Relaxed crystal structures

Ag2BaGeSe4 (I222), relaxed in PBE:
{"group": "I222", "cell": {"a": 7.053, "b": 7.505, "c": 8.438}, "sites": [["Ag", "4i", 0, 0, 0.318], ["Ba", "2b", 0.5, 0, 0], ["Ge", "2d", 0, 0.5, 0], ["Se", "8k", 0.1942, 0.3131, 0.836]]}

RbBaTaSe4 (P21/m), relaxed in PBE:
{"group": "P2_1/m", "cell": {"a": 7.519, "b": 7.343, "c": 9.684, "beta": 107.11}, "sites": [["Ba", "2e", 0.2319, 0.25, 0.5488], ["Rb", "2e", 0.2801, 0.25, 0.0687], ["Ta", "2e", 0.2068, 0.75, 0.3072], ["Se", "2e", 0.3827, 0.75, 0.5591], ["Se", "2e", 0.4084, 0.75, 0.1546], ["Se", "4f", -0.0002, 0.0083, 0.2602]]}

RbBaNbSe4 (P21/m), relaxed in PBE:
{"group": "P2_1/m", "cell": {"a": 7.523, "b": 7.313, "c": 9.684, "beta": 107.12}, "sites": [["Ba", "2e", 0.2326, 0.25, 0.5493], ["Rb", "2e", 0.2802, 0.25, 0.0686], ["Nb", "2e", 0.2063, 0.75, 0.307], ["Se", "2e", 0.3827, 0.75, 0.559], ["Se", "2e", 0.408, 0.75, 0.1543], ["Se", "4f", -0.0013, 0.0092, 0.2604]]}

Rb3NbSe4 (I-43m), relaxed in PBE:
{"group": "I-43m", "cell": {"a": 8.453}, "sites": [["Nb", "2a", 0, 0, 0], ["Rb", "6b", 0, 0.5, 0.5], ["Se", "8c", 0.1659, 0.1659, 0.1659]]}

TlBaTaSe4 (P21/m), relaxed in PBE:
{"group": "P2_1/m", "cell": {"a": 7.561, "b": 7.288, "c": 9.25, "beta": 106.8}, "sites": [["Ba", "2e", 0.2351, 0.25, 0.5529], ["Tl", "2e", 0.252, 0.25, 0.0608], ["Ta", "2e", 0.21, 0.75, 0.301], ["Se", "2e", 0.3828, 0.75, 0.5642], ["Se", "2e", 0.4088, 0.75, 0.1408], ["Se", "4f", 0.0024, 0.0097, 0.2483]]}
